Relaxed surfaces of Te9Sr8Rb2 (R-3m)

Miller indices refer to the conventional cell with roughly a = 4.8 Å, c = 108.9 Å. A slab's termination, or an adsorbate's site, needn't be the most stable one. Unless it was free, the lattice is the bulk crystal's, which may come from another functional.

A (0001) slab (2 Rb, 8 Sr and 9 Te atoms), relaxed in r2SCAN+rVV10 with the first 13 atoms held:
19
Lattice="4.7827 0 0 -2.3913 4.1419 0 0 0 49.6341" pbc="T T F"
Te 0 0 13.56
Sr 2.391 1.381 15.437
Te 0 2.761 17.313
Sr 0 0 19.189
Te 2.391 1.381 21.065
Sr 0 2.761 22.941
Te 0 0 24.817
Sr 2.391 1.381 26.693
Te 0 2.761 28.569
Sr 0 0 30.446
Te 2.391 1.381 32.321
Sr 0 2.761 34.198
Te 0 0 36.074
Rb 0 0 7.853
Te 2.391 1.381 9.773
Sr 0 2.761 11.653
Sr 2.391 1.381 37.981
Te 0 2.761 39.861
Rb 0 0 41.781

A (0001) slab (4 Rb, 16 Sr and 18 Te atoms), relaxed in r2SCAN+rVV10 with the first 20 atoms held:
38
Lattice="4.7827 0 0 -2.3913 4.1419 0 0 0 85.849" pbc="T T F"
Te 0 0 24.817
Sr 2.391 1.381 26.693
Te 0 2.761 28.569
Sr 0 0 30.446
Te 2.391 1.381 32.321
Sr 0 2.761 34.198
Te 0 0 36.074
Sr 2.391 1.381 37.951
Te 0 2.761 39.817
Rb 0 0 41.684
Rb 0 2.761 44.165
Te 0 0 46.032
Sr 2.391 1.381 47.898
Te 0 2.761 49.775
Sr 0 0 51.651
Te 2.391 1.381 53.528
Sr 0 2.761 55.403
Te 0 0 57.28
Sr 2.391 1.381 59.156
Te 0 2.761 61.032
Rb 0 0 7.71
Te 2.391 1.381 9.629
Sr 0 2.761 11.511
Te 0 0 13.417
Sr 2.391 1.381 15.314
Te 0 2.761 17.216
Sr 0 0 19.114
Te 2.391 1.381 21.015
Sr 0 2.761 22.914
Sr 0 0 62.935
Te 2.391 1.381 64.834
Sr 0 2.761 66.735
Te 0 0 68.633
Sr 2.391 1.381 70.535
Te 0 2.761 72.432
Sr 0 0 74.338
Te 2.391 1.381 76.22
Rb 0 2.761 78.139
